Relaxed structures from a DFT study of Sb on Ge's site at the 30° Shockley partial in Ge (Fd-3m)

They can include metastable forms and reference structures, such as a clean host or a free molecule. Learned potentials proposed many of the starting structures, and made any amorphous part.

The defect in the dipole's cell (Ge575Sb, net moment 0.6 μB), relaxed in r2SCAN:
576
Lattice="21.4749 -19.7064 0.976 20.3655 19.7064 -0.8394 0 0 16.0607" pbc="T T T"
Ge 12.514 9.417 -0.337
Ge 28.77 10.256 -0.28
Ge 17.224 6.142 -0.162
Ge 26.491 6.964 -0.19
Ge 26.472 9.413 -0.199
Ge 14.854 10.228 -0.214
Ge 14.885 12.697 -0.192
Ge 21.94 2.86 -0.052
Ge 17.278 3.684 -0.093
Ge 24.242 3.686 -0.08
Ge 24.186 6.14 -0.136
Ge 19.545 6.957 -0.134
Ge 19.527 9.415 -0.148
Ge 21.846 10.232 -0.145
Ge 21.856 12.691 -0.115
Ge 17.225 13.508 -0.123
Ge 24.17 13.512 -0.143
Ge 24.209 15.969 -0.075
Ge 17.294 15.969 -0.04
Ge 19.63 16.807 -0.019
Ge 19.743 -0.417 0.086
Ge 15.199 0.404 0.074
Ge 22.04 0.405 0.063
Ge 12.935 -0.431 0.157
Ge 12.97 -2.901 0.289
Ge 26.884 -2.864 0.261
Ge 29.315 -6.963 0.422
Ge 31.619 -3.629 0.448
Ge 10.748 -6.301 0.46
Ge 31.651 -6.12 0.529
Ge 10.742 -3.895 0.46
Ge 8.411 -7.021 0.584
Ge 6.144 -2.896 0.702
Ge 34.024 -3.022 0.864
Ge 6.205 -0.412 0.877
Ge 3.95 0.427 0.976
Ge 41.303 -0.428 1.111
Ge 39.022 0.426 1.172
Ge 4.234 2.885 1.198
Sb 34.249 -0.39 1.321
Ge 6.602 3.685 1.277
Ge 6.647 6.152 1.367
Ge 34.564 3.769 1.498
Ge 34.587 6.213 1.54
Ge 8.996 6.936 1.58
Ge 11.345 10.26 1.643
Ge 32.244 3.047 1.727
Ge 13.711 6.133 1.748
Ge 29.954 7.016 1.674
Ge 29.943 9.454 1.696
Ge 9.6 -0.654 1.794
Ge 11.435 2.807 1.754
Ge 13.754 3.667 1.835
Ge 27.664 6.158 1.805
Ge 16.04 6.955 1.829
Ge 16.031 9.418 1.808
Ge 25.314 10.227 1.819
Ge 25.315 12.676 1.844
Ge 18.458 2.861 1.939
Ge 25.414 2.866 1.927
Ge 20.769 3.68 1.944
Ge 27.705 3.705 1.861
Ge 20.712 6.136 1.883
Ge 23.024 6.955 1.873
Ge 23.003 9.409 1.859
Ge 18.36 10.233 1.857
Ge 18.38 12.694 1.888
Ge 20.705 13.515 1.903
Ge 30.044 -0.409 2.017
Ge 25.547 0.411 2.017
Ge 20.76 15.974 1.98
Ge 23.081 16.806 1.958
Ge 16.285 -0.42 2.135
Ge 23.248 -0.418 2.059
Ge 11.749 0.382 2.138
Ge 18.584 0.407 2.092
Ge 18.77 -16.808 2.191
Ge 21.094 -15.983 2.169
Ge 21.141 -13.524 2.247
Ge 21.065 -3.69 2.207
Ge 16.42 -2.876 2.225
Ge 23.376 -2.872 2.211
Ge 16.53 -12.683 2.307
Ge 23.468 -12.708 2.263
Ge 16.525 -10.233 2.333
Ge 23.48 -10.246 2.295
Ge 18.838 -9.418 2.293
Ge 25.809 -9.434 2.343
Ge 18.812 -6.964 2.28
Ge 25.795 -6.97 2.322
Ge 14.173 -6.164 2.348
Ge 21.125 -6.146 2.268
Ge 14.129 -3.711 2.293
Ge 28.076 -3.683 2.314
Ge 28.124 -6.149 2.404
Ge 9.583 -3.01 2.434
Ge 30.399 -2.828 2.404
Ge 30.49 -10.285 2.51
Ge 11.895 -9.457 2.457
Ge 11.882 -7.019 2.48
Ge 32.119 0.725 2.458
Ge 32.839 -6.961 2.576
Ge 7.256 -6.217 2.611
Ge 7.279 -3.779 2.655
Ge 35.194 -6.191 2.789
Ge 7.578 0.374 2.801
Ge 35.256 -3.726 2.898
Ge 37.618 -2.904 2.951
Ge 2.836 -0.428 2.977
Ge 0.554 0.417 3.038
Ge 37.922 -0.447 3.176
Ge 7.801 2.823 3.265
Ge 35.7 0.458 3.394
Ge 35.707 2.937 3.47
Ge 10.175 6.076 3.623
Ge 33.429 7.016 3.57
Ge 10.171 3.581 3.688
Ge 31.086 3.906 3.714
Ge 31.087 6.31 3.7
Ge 12.51 6.933 3.728
Ge 12.515 9.417 3.681
Ge 28.787 10.239 3.735
Ge 26.503 6.97 3.822
Ge 26.478 9.42 3.815
Ge 14.853 10.23 3.806
Ge 14.88 12.7 3.838
Ge 14.95 2.852 3.887
Ge 28.861 2.894 3.867
Ge 17.271 3.677 3.925
Ge 24.25 3.684 3.933
Ge 17.218 6.137 3.854
Ge 24.198 6.139 3.877
Ge 19.54 6.954 3.882
Ge 19.527 9.413 3.866
Ge 21.846 10.233 3.87
Ge 21.863 12.692 3.898
Ge 17.217 13.514 3.899
Ge 24.181 13.513 3.869
Ge 24.23 15.972 3.935
Ge 28.884 0.421 4.008
Ge 21.948 2.862 3.961
Ge 17.275 15.976 3.989
Ge 19.612 16.806 4.003
Ge 19.793 -0.415 4.088
Ge 26.622 -0.417 4.083
Ge 15.073 0.4 4.123
Ge 22.09 0.408 4.065
Ge 22.223 -16.817 4.169
Ge 17.652 -15.964 4.228
Ge 24.562 -15.988 4.191
Ge 17.593 -3.695 4.232
Ge 24.554 -3.697 4.243
Ge 19.895 -2.869 4.204
Ge 12.767 -0.457 4.236
Ge 17.678 -13.509 4.297
Ge 24.621 -13.527 4.274
Ge 19.994 -12.696 4.266
Ge 26.96 -12.717 4.341
Ge 19.995 -10.239 4.297
Ge 22.315 -9.425 4.299
Ge 15.346 -6.97 4.343
Ge 22.291 -6.967 4.285
Ge 24.612 -6.154 4.314
Ge 17.651 -6.148 4.289
Ge 12.972 -2.904 4.311
Ge 26.868 -2.865 4.284
Ge 13.069 -10.259 4.432
Ge 26.984 -10.247 4.364
Ge 15.368 -9.419 4.351
Ge 29.33 -6.953 4.438
Ge 29.323 -9.436 4.489
Ge 10.7 -6.172 4.485
Ge 31.67 -6.102 4.543
Ge 10.684 -3.71 4.492
Ge 31.682 -3.608 4.475
Ge 8.407 -7.021 4.601
Ge 6.188 -2.926 4.708
Ge 6.403 -0.46 4.822
Ge 34.069 -2.866 4.887
Ge 4.102 0.407 4.94
Ge 32.294 0.654 4.997
Ge 41.24 -0.429 5.172
Ge 4.257 2.876 5.202
Ge 34.429 -0.43 5.287
Ge 38.956 0.417 5.253
Ge 6.616 3.677 5.272
Ge 6.657 6.147 5.371
Ge 34.581 3.801 5.499
Ge 32.286 3.016 5.621
Ge 34.592 6.234 5.557
Ge 9.002 6.937 5.59
Ge 29.947 7.028 5.747
Ge 29.941 9.462 5.741
Ge 11.345 10.266 5.658
Ge 11.404 2.79 5.784
Ge 13.701 6.12 5.768
Ge 27.658 6.161 5.828
Ge 16.033 6.946 5.846
Ge 16.03 9.41 5.822
Ge 25.312 10.224 5.835
Ge 30.239 -0.373 5.937
Ge 13.736 3.649 5.856
Ge 27.698 3.708 5.873
Ge 20.715 6.136 5.895
Ge 23.027 6.954 5.883
Ge 23.002 9.407 5.872
Ge 18.359 10.229 5.87
Ge 18.384 12.69 5.899
Ge 25.31 12.672 5.865
Ge 20.71 13.514 5.914
Ge 18.463 2.862 5.95
Ge 25.408 2.868 5.952
Ge 20.772 3.681 5.956
Ge 20.768 15.973 5.987
Ge 23.092 16.807 5.964
Ge 16.324 -0.422 6.1
Ge 23.217 -0.419 6.11
Ge 18.613 0.408 6.073
Ge 25.505 0.413 6.088
Ge 18.76 -16.814 6.219
Ge 21.085 -15.982 6.193
Ge 21.062 -3.691 6.225
Ge 16.426 -2.877 6.232
Ge 23.371 -2.872 6.231
Ge 21.136 -13.523 6.267
Ge 16.535 -12.675 6.32
Ge 23.462 -12.702 6.282
Ge 16.528 -10.227 6.349
Ge 23.481 -10.241 6.311
Ge 18.839 -9.415 6.31
Ge 18.811 -6.962 6.3
Ge 25.803 -6.962 6.336
Ge 21.123 -6.146 6.287
Ge 14.135 -3.714 6.314
Ge 28.096 -3.665 6.325
Ge 11.577 0.357 6.261
Ge 11.896 -9.461 6.444
Ge 25.812 -9.427 6.36
Ge 11.887 -7.025 6.443
Ge 14.179 -6.167 6.356
Ge 28.135 -6.136 6.414
Ge 30.429 -2.806 6.401
Ge 30.493 -10.284 6.524
Ge 32.837 -6.954 6.594
Ge 7.249 -6.223 6.633
Ge 9.55 -2.999 6.583
Ge 7.256 -3.788 6.703
Ge 35.182 -6.164 6.809
Ge 35.231 -3.692 6.91
Ge 2.906 -0.426 6.933
Ge 7.393 0.412 6.924
Ge 37.59 -2.888 6.979
Ge 0.622 0.417 7.008
Ge 37.747 -0.419 7.239
Ge 9.53 -0.647 7.258
Ge 7.765 2.845 7.299
Ge 35.448 0.456 7.369
Ge 35.66 2.923 7.481
Ge 10.166 6.081 7.642
Ge 33.429 7.024 7.588
Ge 10.153 3.588 7.71
Ge 31.146 3.716 7.708
Ge 31.136 6.176 7.705
Ge 12.505 6.935 7.744
Ge 12.515 9.418 7.693
Ge 26.491 6.964 7.841
Ge 26.472 9.413 7.832
Ge 14.854 10.231 7.815
Ge 28.769 10.258 7.753
Ge 14.884 12.701 7.838
Ge 14.965 2.851 7.898
Ge 28.861 2.898 7.876
Ge 17.279 3.683 7.938
Ge 17.226 6.14 7.868
Ge 24.186 6.14 7.895
Ge 19.546 6.957 7.896
Ge 19.528 9.415 7.881
Ge 21.847 10.232 7.885
Ge 21.857 12.69 7.915
Ge 17.223 13.514 7.906
Ge 24.171 13.512 7.887
Ge 29.057 0.451 7.959
Ge 21.94 2.86 7.978
Ge 24.241 3.687 7.952
Ge 17.289 15.975 7.987
Ge 24.21 15.968 7.955
Ge 19.627 16.807 8.01
Ge 19.742 -0.417 8.117
Ge 26.754 -0.412 8.064
Ge 15.199 0.404 8.105
Ge 22.039 0.405 8.095
Ge 22.239 -16.817 8.176
Ge 17.619 -15.978 8.247
Ge 24.576 -15.989 8.195
Ge 17.584 -3.692 8.25
Ge 19.886 -2.871 8.221
Ge 12.935 -0.431 8.188
Ge 17.664 -13.519 8.314
Ge 24.628 -13.528 8.282
Ge 19.983 -12.701 8.284
Ge 26.968 -12.724 8.35
Ge 19.995 -10.242 8.312
Ge 22.315 -9.425 8.316
Ge 22.297 -6.965 8.3
Ge 17.64 -6.147 8.306
Ge 24.619 -6.149 8.327
Ge 24.562 -3.689 8.256
Ge 12.971 -2.901 8.319
Ge 26.883 -2.864 8.294
Ge 26.987 -10.252 8.377
Ge 15.362 -9.424 8.368
Ge 15.334 -6.974 8.362
Ge 13.05 -10.237 8.451
Ge 29.323 -9.435 8.502
Ge 29.326 -6.951 8.454
Ge 10.748 -6.301 8.49
Ge 10.742 -3.895 8.489
Ge 31.667 -3.597 8.493
Ge 8.41 -7.019 8.615
Ge 31.661 -6.093 8.559
Ge 6.145 -2.896 8.732
Ge 34.037 -2.837 8.913
Ge 6.207 -0.412 8.906
Ge 3.953 0.427 9.004
Ge 41.301 -0.428 9.137
Ge 39.018 0.419 9.198
Ge 4.235 2.885 9.228
Ge 6.603 3.686 9.307
Ge 34.258 -0.386 9.374
Ge 6.648 6.153 9.397
Ge 34.56 3.778 9.528
Ge 34.585 6.216 9.572
Ge 8.997 6.938 9.61
Ge 29.953 7.018 9.708
Ge 29.942 9.456 9.729
Ge 11.346 10.265 9.672
Ge 9.601 -0.654 9.825
Ge 11.435 2.807 9.784
Ge 32.257 3.006 9.755
Ge 13.712 6.133 9.777
Ge 27.664 6.159 9.836
Ge 16.032 9.416 9.834
Ge 25.314 10.227 9.85
Ge 13.754 3.667 9.865
Ge 27.705 3.705 9.893
Ge 20.712 6.136 9.914
Ge 16.041 6.954 9.858
Ge 23.024 6.955 9.903
Ge 23.003 9.409 9.889
Ge 18.36 10.233 9.886
Ge 18.38 12.695 9.915
Ge 25.316 12.677 9.874
Ge 20.705 13.515 9.932
Ge 30.085 -0.393 10.047
Ge 18.458 2.861 9.97
Ge 25.414 2.867 9.959
Ge 20.769 3.68 9.975
Ge 20.761 15.973 10.007
Ge 23.082 16.805 9.987
Ge 23.247 -0.418 10.091
Ge 18.584 0.408 10.123
Ge 25.545 0.412 10.05
Ge 18.77 -16.815 10.221
Ge 21.091 -15.984 10.199
Ge 21.064 -3.69 10.237
Ge 23.375 -2.872 10.241
Ge 16.285 -0.42 10.166
Ge 11.75 0.382 10.168
Ge 21.141 -13.526 10.277
Ge 16.527 -12.682 10.338
Ge 23.467 -12.708 10.293
Ge 23.481 -10.247 10.325
Ge 18.837 -9.417 10.323
Ge 18.813 -6.963 10.31
Ge 21.125 -6.146 10.298
Ge 14.129 -3.71 10.324
Ge 28.079 -3.682 10.344
Ge 16.421 -2.875 10.256
Ge 16.526 -10.233 10.363
Ge 25.809 -9.434 10.373
Ge 25.796 -6.97 10.352
Ge 14.173 -6.163 10.379
Ge 28.124 -6.147 10.433
Ge 30.397 -2.82 10.423
Ge 32.235 0.646 10.383
Ge 30.492 -10.282 10.539
Ge 11.894 -9.453 10.489
Ge 11.881 -7.016 10.511
Ge 9.583 -3.01 10.464
Ge 32.842 -6.955 10.601
Ge 7.256 -6.216 10.643
Ge 7.279 -3.779 10.686
Ge 35.192 -6.171 10.81
Ge 7.578 0.374 10.831
Ge 35.247 -3.703 10.893
Ge 37.614 -2.899 10.978
Ge 2.841 -0.429 11.004
Ge 0.559 0.417 11.061
Ge 37.901 -0.44 11.195
Ge 35.648 0.409 11.277
Ge 7.801 2.823 11.296
Ge 35.702 2.892 11.475
Ge 33.426 7.021 11.596
Ge 10.171 3.581 11.718
Ge 31.095 3.889 11.728
Ge 10.175 6.076 11.653
Ge 31.091 6.296 11.725
Ge 12.515 9.417 11.708
Ge 12.51 6.933 11.757
Ge 26.478 9.42 11.846
Ge 14.854 10.229 11.83
Ge 28.787 10.24 11.766
Ge 14.88 12.698 11.85
Ge 14.949 2.852 11.917
Ge 28.866 2.893 11.895
Ge 17.217 6.137 11.884
Ge 24.197 6.14 11.908
Ge 19.54 6.954 11.913
Ge 26.502 6.97 11.853
Ge 19.526 9.413 11.896
Ge 21.846 10.234 11.9
Ge 21.863 12.692 11.927
Ge 17.218 13.512 11.927
Ge 24.181 13.513 11.899
Ge 28.898 0.423 12.026
Ge 21.948 2.862 11.991
Ge 17.271 3.677 11.956
Ge 24.249 3.685 11.964
Ge 17.279 15.973 12.006
Ge 24.23 15.972 11.965
Ge 19.616 16.804 12.031
Ge 19.792 -0.414 12.119
Ge 26.634 -0.415 12.109
Ge 22.089 0.408 12.096
Ge 22.225 -16.818 12.196
Ge 24.563 -15.988 12.221
Ge 19.895 -2.869 12.234
Ge 15.073 0.401 12.154
Ge 17.639 -15.975 12.252
Ge 17.674 -13.519 12.323
Ge 24.621 -13.527 12.303
Ge 19.989 -12.7 12.295
Ge 19.994 -10.242 12.326
Ge 22.313 -9.426 12.329
Ge 22.291 -6.968 12.315
Ge 24.612 -6.155 12.343
Ge 17.651 -6.148 12.319
Ge 17.593 -3.695 12.263
Ge 24.553 -3.697 12.272
Ge 12.972 -2.903 12.342
Ge 26.866 -2.864 12.309
Ge 12.766 -0.457 12.266
Ge 26.96 -12.717 12.37
Ge 26.984 -10.247 12.394
Ge 15.368 -9.419 12.381
Ge 15.346 -6.97 12.373
Ge 13.068 -10.257 12.462
Ge 29.323 -9.436 12.518
Ge 29.33 -6.953 12.466
Ge 10.7 -6.171 12.517
Ge 10.684 -3.709 12.523
Ge 31.681 -3.608 12.492
Ge 8.407 -7.02 12.632
Ge 31.669 -6.101 12.567
Ge 6.188 -2.926 12.738
Ge 34.074 -2.871 12.897
Ge 6.402 -0.46 12.853
Ge 4.101 0.407 12.97
Ge 32.304 0.642 12.951
Ge 34.441 -0.433 13.232
Ge 41.249 -0.431 13.193
Ge 4.256 2.876 13.232
Ge 38.97 0.417 13.253
Ge 6.616 3.676 13.303
Ge 6.657 6.146 13.401
Ge 34.581 3.793 13.496
Ge 32.292 2.992 13.632
Ge 34.591 6.227 13.576
Ge 9.002 6.935 13.62
Ge 11.345 10.262 13.687
Ge 11.404 2.79 13.814
Ge 13.7 6.121 13.798
Ge 29.949 7.022 13.77
Ge 29.942 9.458 13.77
Ge 30.26 -0.369 13.95
Ge 13.736 3.65 13.886
Ge 27.699 3.708 13.898
Ge 20.714 6.137 13.926
Ge 27.658 6.161 13.858
Ge 16.033 6.946 13.875
Ge 23.026 6.954 13.914
Ge 16.029 9.412 13.85
Ge 23.002 9.408 13.903
Ge 18.359 10.228 13.901
Ge 25.312 10.224 13.865
Ge 18.384 12.689 13.928
Ge 25.309 12.673 13.896
Ge 20.71 13.514 13.944
Ge 18.462 2.862 13.981
Ge 25.409 2.868 13.981
Ge 20.772 3.681 13.987
Ge 20.769 15.973 14.016
Ge 23.093 16.807 13.994
Ge 16.323 -0.422 14.131
Ge 23.219 -0.419 14.139
Ge 18.612 0.408 14.104
Ge 25.508 0.413 14.112
Ge 18.762 -16.814 14.239
Ge 21.086 -15.983 14.221
Ge 21.136 -13.524 14.295
Ge 16.534 -12.678 14.345
Ge 23.462 -12.702 14.312
Ge 23.48 -10.241 14.34
Ge 18.839 -9.416 14.339
Ge 18.811 -6.963 14.33
Ge 21.123 -6.147 14.317
Ge 14.135 -3.714 14.345
Ge 21.062 -3.691 14.256
Ge 16.425 -2.877 14.262
Ge 23.371 -2.872 14.26
Ge 11.576 0.357 14.292
Ge 16.528 -10.229 14.377
Ge 25.811 -9.428 14.39
Ge 25.802 -6.963 14.365
Ge 14.179 -6.167 14.387
Ge 28.134 -6.138 14.441
Ge 28.09 -3.667 14.35
Ge 30.421 -2.806 14.411
Ge 11.896 -9.461 14.475
Ge 11.887 -7.025 14.474
Ge 30.492 -10.286 14.553
Ge 32.834 -6.958 14.618
Ge 9.55 -2.999 14.614
Ge 7.248 -6.223 14.664
Ge 7.256 -3.787 14.734
Ge 35.187 -6.187 14.828
Ge 35.251 -3.72 14.897
Ge 37.604 -2.901 15.006
Ge 2.905 -0.426 14.965
Ge 0.619 0.417 15.036
Ge 7.392 0.412 14.956
Ge 35.544 0.5 15.232
Ge 9.53 -0.647 15.289
Ge 37.806 -0.435 15.251
Ge 7.765 2.845 15.33
Ge 35.668 2.956 15.49
Ge 33.431 7.016 15.611
Ge 10.153 3.588 15.741
Ge 31.146 3.709 15.716
Ge 10.166 6.081 15.673
Ge 31.137 6.171 15.729
Ge 12.504 6.934 15.775
Ge 14.964 2.852 15.929
Ge 28.86 2.897 15.903
Ge 29.062 0.451 15.97
Ge 26.757 -0.412 16.088
Ge 22.238 -16.818 16.205
Ge 24.575 -15.991 16.226
Ge 17.633 -15.97 16.27
Ge 17.667 -13.513 16.34
Ge 24.626 -13.53 16.311
Ge 19.986 -12.698 16.312
Ge 19.996 -10.24 16.342
Ge 22.316 -9.424 16.346
Ge 22.297 -6.965 16.33
Ge 17.639 -6.148 16.336
Ge 17.584 -3.693 16.28
Ge 24.562 -3.689 16.285
Ge 19.886 -2.871 16.251
Ge 26.965 -12.727 16.38
Ge 26.982 -10.257 16.407
Ge 15.362 -9.426 16.397
Ge 15.334 -6.976 16.392
Ge 24.62 -6.149 16.357
Ge 13.051 -10.243 16.48
Ge 29.319 -9.445 16.533
